Relaxed surfaces of ScTiCo2Si2 (P21/c)

Miller indices refer to the conventional cell with roughly a = 7.8 Å, b = 6.8 Å, c = 6.3 Å, beta = 90.2°. A slab's termination, or an adsorbate's site, needn't be the most stable one. Unless it was free, the lattice is the bulk crystal's, which may come from another functional.

A (011) slab with N added as an adsorbate (16 Co, 1 N, 8 Sc, 16 Si and 8 Ti atoms), relaxed in RPBE with the first 24 atoms held:
49
Lattice="7.7579 0 0 -0.0082 9.3702 0 0 0 22.6297" pbc="T T F"
Si 4.832 9.145 6.244
Si 0.998 9.301 6.233
Sc 6.813 1.941 6.258
Sc 1.002 6.485 6.284
Ti 4.812 6.431 6.499
Ti 2.879 1.956 6.612
Co 2.924 4.759 7.003
Co 6.772 4.792 6.963
Si 4.848 3.671 7.102
Si 0.97 3.688 7.176
Co 2.923 8.808 7.323
Co 6.78 8.822 7.297
Co 4.827 1.386 7.947
Co 1.001 1.405 8.04
Si 6.777 6.647 8.198
Si 2.911 6.63 8.285
Co 4.818 5.433 8.784
Co 0.993 5.452 8.795
Si 6.723 0.749 9.216
Si 2.966 0.838 9.223
Sc 6.765 3.501 9.182
Ti 2.954 3.56 9.2
Sc 0.993 8.267 9.209
Ti 4.793 8.253 9.193
Sc 0.983 1.624 10.938
Ti 4.806 1.582 10.918
Si 4.803 4.3 10.885
Si 1.028 4.379 10.9
Ti 2.954 6.248 10.948
Sc 6.777 6.243 10.946
Co 6.76 9.045 11.349
Co 2.93 9.06 11.348
Si 4.836 7.906 11.752
Co 6.753 3.701 12.048
Co 2.933 3.733 12.108
Si 0.996 7.861 12.061
Co 0.99 5.638 12.839
Co 4.814 5.688 12.789
Si 2.903 1.48 12.916
Si 6.783 1.453 12.912
Co 0.983 0.417 13.16
Co 4.828 0.417 13.194
Ti 4.856 3.181 13.506
Ti 3.198 7.883 13.812
Sc 0.96 3.156 13.889
Si 6.755 5.14 13.855
Si 2.927 5.199 13.912
Sc 6.519 7.913 14.005
N 4.688 8.509 14.661

A (011) slab with N added as an adsorbate (16 Co, 1 N, 8 Sc, 16 Si and 8 Ti atoms), relaxed in RPBE with the first 24 atoms held:
49
Lattice="7.7579 0 0 -0.0082 9.3702 0 0 0 22.6297" pbc="T T F"
Si 4.832 9.145 6.244
Si 0.998 9.301 6.233
Sc 6.813 1.941 6.258
Sc 1.002 6.485 6.284
Ti 4.812 6.431 6.499
Ti 2.879 1.956 6.612
Co 2.924 4.759 7.003
Co 6.772 4.792 6.963
Si 4.848 3.671 7.102
Si 0.97 3.688 7.176
Co 2.923 8.808 7.323
Co 6.78 8.822 7.297
Co 4.827 1.386 7.947
Co 1.001 1.405 8.04
Si 6.777 6.647 8.198
Si 2.911 6.63 8.285
Co 4.818 5.433 8.784
Co 0.993 5.452 8.795
Si 6.723 0.749 9.216
Si 2.966 0.838 9.223
Sc 6.765 3.501 9.182
Ti 2.954 3.56 9.2
Sc 0.993 8.267 9.209
Ti 4.793 8.253 9.193
Sc 0.988 1.634 10.916
Ti 4.819 1.557 10.934
Si 4.799 4.291 10.893
Si 1.025 4.385 10.903
Ti 2.955 6.256 10.956
Sc 6.74 6.251 10.951
Co 2.936 9.043 11.34
Co 6.756 9.028 11.347
Si 0.98 7.889 11.835
Si 4.824 7.874 12.047
Co 2.931 3.734 12.116
Co 6.764 3.701 12.051
Co 4.817 5.642 12.804
Co 0.993 5.685 12.826
Si 6.797 1.445 12.907
Si 2.915 1.473 12.902
Co 4.839 0.457 13.145
Co 0.996 0.359 13.224
Ti 4.863 3.159 13.532
Sc 0.963 3.173 13.847
Si 6.758 5.146 13.855
Si 2.934 5.205 13.912
Ti 2.633 7.891 13.862
Sc 7.042 7.911 14.047
N 1.13 8.49 14.714

A (011) slab (16 Co, 8 Sc, 16 Si and 8 Ti atoms), relaxed in RPBE with the first 24 atoms held:
48
Lattice="7.7579 0 0 -0.0082 9.3702 0 0 0 22.6297" pbc="T T F"
Si 4.832 9.145 6.244
Si 0.998 9.301 6.233
Sc 6.813 1.941 6.258
Sc 1.002 6.485 6.284
Ti 4.812 6.431 6.499
Ti 2.879 1.956 6.612
Co 2.924 4.759 7.003
Co 6.772 4.792 6.963
Si 4.848 3.671 7.102
Si 0.97 3.688 7.176
Co 2.923 8.808 7.323
Co 6.78 8.822 7.297
Co 4.827 1.386 7.947
Co 1.001 1.405 8.04
Si 6.777 6.647 8.198
Si 2.911 6.63 8.285
Co 4.818 5.433 8.784
Co 0.993 5.452 8.795
Si 6.723 0.749 9.216
Si 2.966 0.838 9.223
Sc 6.765 3.501 9.182
Ti 2.954 3.56 9.2
Sc 0.993 8.267 9.209
Ti 4.793 8.253 9.193
Sc 0.996 1.621 10.949
Ti 4.804 1.564 10.931
Si 4.793 4.282 10.906
Si 1.036 4.37 10.913
Ti 2.957 6.238 10.935
Sc 6.759 6.223 10.921
Co 6.758 9.04 11.334
Co 2.935 9.055 11.345
Si 4.842 7.86 11.846
Si 0.974 7.845 11.93
Co 6.761 3.715 12.089
Co 2.933 3.734 12.184
Co 0.974 5.67 12.831
Co 4.828 5.681 12.807
Si 2.912 1.448 13.028
Si 6.79 1.432 12.951
Co 4.836 0.363 13.128
Co 0.989 0.328 13.166
Ti 4.881 3.162 13.515
Ti 2.938 8.055 13.627
Sc 6.752 8.007 13.846
Sc 0.946 3.178 13.871
Si 6.754 5.19 13.893
Si 2.92 5.345 13.887

A (011) slab (24 Co, 12 Sc, 24 Si and 12 Ti atoms, net moment 4.9 μB), relaxed in r2SCAN:
72
Lattice="7.7701 0 0 -0.0035 9.2254 0 0 0 27.0844" pbc="T T F"
Sc 6.814 1.832 7.508
Sc 1.018 6.325 7.502
Si 4.831 8.98 7.514
Si 1.005 9.088 7.541
Ti 4.83 6.302 7.736
Ti 2.896 1.847 7.84
Co 6.78 4.638 8.128
Co 2.933 4.605 8.223
Si 4.85 3.553 8.33
Si 0.976 3.564 8.377
Co 6.781 8.587 8.519
Co 2.937 8.623 8.582
Co 4.831 1.326 9.238
Co 1.008 1.358 9.307
Si 6.806 6.444 9.407
Si 2.914 6.456 9.502
Co 1.008 5.302 9.965
Co 4.829 5.321 9.956
Ti 4.826 8.072 10.323
Si 6.747 0.704 10.383
Si 2.964 0.785 10.434
Ti 2.93 3.547 10.383
Sc 6.788 3.461 10.353
Sc 0.986 8.075 10.366
Sc 0.973 1.514 12.119
Ti 4.839 1.469 12.121
Si 4.83 4.217 12.059
Si 1.004 4.278 12.074
Ti 2.941 6.13 12.198
Sc 6.785 6.136 12.153
Co 2.945 8.921 12.541
Co 6.757 8.888 12.503
Si 4.819 7.766 13.039
Co 6.76 3.618 13.133
Co 2.942 3.651 13.141
Si 1.015 7.795 13.105
Co 4.824 5.575 13.944
Si 6.752 1.431 13.979
Si 2.948 1.459 14.046
Co 1.006 5.607 13.951
Co 4.822 0.304 14.543
Co 1.01 0.337 14.581
Sc 0.981 3.089 14.932
Ti 4.825 3.095 14.886
Si 6.763 4.947 15.011
Si 2.937 5.008 15.026
Sc 6.793 7.711 14.965
Ti 2.928 7.757 14.964
Sc 6.78 1.151 16.719
Ti 4.836 5.679 16.701
Sc 0.978 5.765 16.731
Si 4.802 8.44 16.65
Si 1.019 8.521 16.701
Ti 2.94 1.154 16.761
Co 2.937 3.904 17.129
Co 6.759 3.923 17.119
Si 4.853 2.77 17.582
Si 0.961 2.781 17.678
Co 2.936 7.899 17.846
Co 6.759 7.867 17.777
Co 4.83 0.603 18.502
Co 0.986 0.638 18.566
Si 6.79 5.662 18.707
Si 2.917 5.672 18.755
Co 4.833 4.62 18.862
Co 0.987 4.587 18.957
Ti 4.871 7.378 19.245
Ti 2.937 2.924 19.348
Si 6.762 0.137 19.544
Si 2.935 0.246 19.571
Sc 6.748 2.901 19.582
Sc 0.953 7.393 19.576

A (11-1) slab (24 Co, 12 Sc, 24 Si and 12 Ti atoms, net moment 2.2 μB), relaxed in r2SCAN with the first 26 atoms held:
72
Lattice="9.2255 0 0 -4.2403 9.027 0 0 0 26.6303" pbc="T T F"
Si 3.552 8.388 11.265
Si -2.784 6.226 11.408
Ti -1.149 4.185 11.663
Co 5.294 4.374 11.96
Sc -2.737 8.901 12.065
Si 0.03 8.901 12.131
Co -0.588 6.689 12.19
Si 0.712 2.466 12.534
Co 1.33 4.679 12.476
Sc 3.479 2.466 12.6
Co 4.673 6.993 12.705
Ti 1.891 7.183 13.002
Si 3.526 5.141 13.258
Si 6.416 2.979 13.401
Sc 8.07 0.792 13.618
Co 5.313 0.95 13.948
Ti 6.44 5.583 14.028
Si -0.031 5.637 14.097
Co -0.621 3.421 14.15
Co 1.36 1.26 14.473
Si -3.47 8.07 14.527
Ti -0.716 8.125 14.595
Co 4.652 3.731 14.675
Sc 1.894 3.889 15.006
Si 3.549 1.702 15.223
Si 2.198 8.566 15.365
Si 1.53 4.006 7.524
Ti 3.13 2.011 8.014
Sc 1.65 6.58 8.081
Si 4.369 6.561 8.24
Co 0.479 2.233 8.302
Co 3.616 4.428 8.352
Sc 7.889 0.167 8.535
Si 5.088 0.159 8.58
Co 5.548 2.387 8.578
Co -0.267 4.687 8.813
Ti 6.12 4.857 9.236
Si 7.768 2.838 9.254
Si 1.41 0.556 9.401
Sc -1.158 7.406 9.566
Co 5.323 7.63 10.005
Ti 1.456 3.231 10.136
Co 3.595 1.053 10.162
Si 4.206 3.297 10.173
Co 1.365 7.945 10.523
Si 0.766 5.757 10.559
Co -0.354 1.367 10.719
Ti 3.475 5.761 10.666
Sc 6.149 1.557 11.017
Ti 3.851 6.521 15.591
Co 1.064 6.707 15.908
Si 0.017 2.211 16.044
Sc 6.465 2.211 16.01
Co 4.389 9.023 16.13
Sc -0.809 4.796 16.533
Si 5.637 4.776 16.531
Co -2.898 7.035 16.496
Co 4.619 0.271 16.695
Ti 1.869 0.473 16.854
Si -0.718 7.431 17.257
Si 2.161 5.268 17.422
Sc 3.776 3.063 17.742
Co 0.987 3.31 17.844
Ti 2.302 7.908 17.849
Co 4.279 5.889 17.93
Si 4.941 8.046 18.152
Co 6.42 3.48 18.291
Ti 8.463 1.497 18.396
Si 5.843 1.286 18.453
Co 0.325 5.845 18.533
Sc -2.497 6.04 18.92
Si -0.751 3.955 19.159

A (22-1) slab (40 Co, 20 Sc, 40 Si and 20 Ti atoms, net moment 9.5 μB), relaxed in r2SCAN:
120
Lattice="10.312 0 0 -4.4625 13.5141 0 0 0 25.6757" pbc="T T F"
Si 5.237 1.971 7.643
Si 4.153 5.43 7.586
Co 0.25 9.409 7.585
Si -3.23 12.34 7.574
Sc -0.085 3.339 7.73
Sc 6.458 6.785 7.723
Si -1.942 8.823 7.732
Co 7.444 2.464 7.828
Ti 3.403 0.202 7.931
Ti 2.7 10.235 8.145
Co 2.042 5.693 8.176
Co 3.929 7.613 8.239
Co 4.882 12.494 8.156
Co 0.999 0.976 8.283
Sc -0.594 6.537 8.377
Sc 5.918 9.979 8.364
Si 0.463 11.548 8.405
Ti 3.105 3.265 8.609
Si 7.845 4.575 8.579
Si 1.745 7.907 8.602
Co -1.774 10.935 8.641
Ti 2.214 13.421 8.618
Si 9.041 1.115 8.677
Co 5.563 4.039 8.665
Co 4.719 1.657 9.875
Si 1.181 4.563 9.889
Co -2.72 8.354 9.864
Si 4.134 11.322 9.948
Si 5.393 7.842 10.006
Si 2.474 1.173 10.104
Ti 3.519 5.979 10.141
Sc -0.087 9.301 10.058
Ti 7.211 2.521 10.183
Sc -3.854 12.673 10.199
Co -1.057 4.743 10.435
Co 1.938 11.603 10.405
Co 1.023 6.783 10.514
Co 8.363 0.022 10.626
Sc 0.08 2.248 10.828
Si 4.923 3.736 10.85
Ti 6.754 5.611 10.795
Ti 3.079 9.059 10.755
Sc -0.596 12.413 10.773
Si -2.485 10.38 10.87
Si -1.262 6.946 11.016
Si 6.196 0.286 11.149
Co 2.69 3.201 11.122
Co 5.594 9.895 11.087
Co 4.726 7.464 12.13
Si 1.249 10.406 12.243
Co 1.752 0.656 12.255
Si 8.565 3.588 12.291
Si 2.484 6.982 12.351
Ti 7.189 8.295 12.438
Si 9.845 0.134 12.478
Sc 4.333 1.606 12.546
Sc 0.621 4.958 12.53
Ti 3.53 11.786 12.512
Co -1.058 10.583 12.728
Co 6.38 3.847 12.761
Co 8.384 5.809 12.915
Co 1.047 12.586 12.948
Sc 3.831 4.698 13.146
Sc 0.119 8.05 13.129
Ti 7.575 1.361 13.238
Si 4.919 9.522 13.197
Ti -3.54 11.384 13.164
Si 1.968 2.674 13.324
Si 6.199 6.068 13.385
Co 2.699 9 13.42
Si -1.26 12.763 13.433
Co -0.274 2.192 13.546
Si -1.744 9.369 14.526
Co 1.762 6.455 14.554
Co 4.707 13.275 14.589
Si 5.714 2.71 14.66
Si -0.471 5.92 14.826
Sc 4.372 7.408 14.848
Si 2.475 12.79 14.806
Ti 1.373 0.597 14.921
Ti 8.01 4.045 14.881
Sc 0.585 10.757 14.903
Co 6.401 9.634 15.049
Co 3.429 2.873 15.162
Co 5.509 4.913 15.24
Co -1.948 11.567 15.271
Ti 0.933 3.676 15.534
Ti 7.553 7.135 15.493
Sc 3.844 10.497 15.477
Sc 4.539 0.354 15.618
Si 1.978 8.482 15.571
Si 9.371 1.814 15.67
Si 6.168 11.848 15.727
Co 7.172 1.302 15.812
Si 3.271 5.093 15.786
Co -0.267 7.998 15.8
Co -1.111 5.617 17.011
Si 5.723 8.54 16.998
Co 1.764 12.235 17.035
Si 2.707 1.748 17.074
Si 6.919 5.08 17.097
Ti 1.347 6.391 17.067
Ti -2.224 9.749 17.057
Sc 5.046 3.118 17.298
Si -0.474 11.622 17.271
Sc 4.383 13.191 17.311
Co 0.523 2.042 17.437
Co 3.453 8.679 17.393
Co 2.41 3.962 17.499
Co 5.42 10.676 17.52
Ti -2.711 12.934 17.53
Ti 1.049 9.453 17.744
Co 7.32 7.191 17.847
Si 6.394 0.832 17.944
Sc 4.537 6.316 17.945
Sc 8.306 2.87 17.953
Si -0.785 7.684 18.033
Co 4.202 0.247 18.09
Si 0.299 4.226 18.09
Si 3.219 10.83 18.102

A (10-1) slab (24 Co, 12 Sc, 24 Si and 12 Ti atoms), relaxed in r2SCAN:
72
Lattice="6.7796 0 0 0 9.9733 0 0 0 28.6497" pbc="T T F"
Si 4.144 8.01 7.422
Sc 4.838 0.735 7.548
Si 6.103 3.279 7.466
Ti 5.449 5.738 7.913
Co 3.876 3.708 8.158
Co 6.188 8.398 8.296
Co 0.435 1.558 8.494
Co 2.983 6.355 8.46
Sc 1.979 9.207 8.732
Ti 1.426 4.226 8.94
Si 2.719 1.879 8.954
Si 0.799 6.771 8.995
Si 6.081 0.048 9.859
Sc 5.433 2.735 10.028
Si 4.042 5.12 9.968
Ti 4.706 7.7 10.089
Co 3.87 0.534 10.534
Co 6.325 5.636 10.539
Co 2.911 3.333 10.815
Co 0.449 8.256 10.807
Sc 1.344 1.216 11.264
Ti 1.995 6.242 11.323
Si 2.645 8.792 11.424
Si 0.708 3.889 11.479
Si 4.134 1.978 12.318
Si 6.057 7.08 12.327
Sc 4.709 4.672 12.503
Ti 5.416 9.615 12.467
Co 6.317 2.523 12.997
Co 3.813 7.603 12.964
Co 2.943 0.248 13.247
Co 0.433 5.322 13.242
Sc 2.058 3.157 13.73
Ti 1.359 8.205 13.729
Si 0.713 0.769 13.88
Si 2.633 5.855 13.884
Si 6.022 3.951 14.765
Si 4.103 9.037 14.77
Ti 4.749 1.601 14.921
Sc 5.447 6.649 14.92
Co 3.823 4.484 15.408
Co 6.333 9.558 15.402
Co 0.423 2.203 15.686
Co 2.927 7.283 15.652
Sc 1.32 5.135 16.146
Ti 2.026 0.191 16.182
Si 2.668 2.726 16.322
Si 0.744 7.828 16.331
Si 6.034 1.014 17.226
Si 4.098 5.917 17.17
Ti 5.385 3.564 17.327
Sc 4.734 8.59 17.385
Co 3.838 1.55 17.842
Co 6.301 6.473 17.834
Co 2.936 4.17 18.111
Co 0.48 9.272 18.116
Ti 1.316 2.106 18.56
Sc 2.044 7.07 18.621
Si 0.652 4.686 18.681
Si 2.692 9.758 18.791
Si 4.188 3.035 19.654
Ti 4.816 5.58 19.709
Si 6.109 7.926 19.695
Sc 5.369 0.599 19.917
Co 6.372 3.451 20.189
Co 3.825 8.247 20.155
Co 2.798 1.408 20.353
Co 0.486 6.098 20.491
Ti 2.057 4.067 20.737
Sc 1.448 9.07 21.101
Si 0.754 1.795 21.227
Si 2.713 6.526 21.183
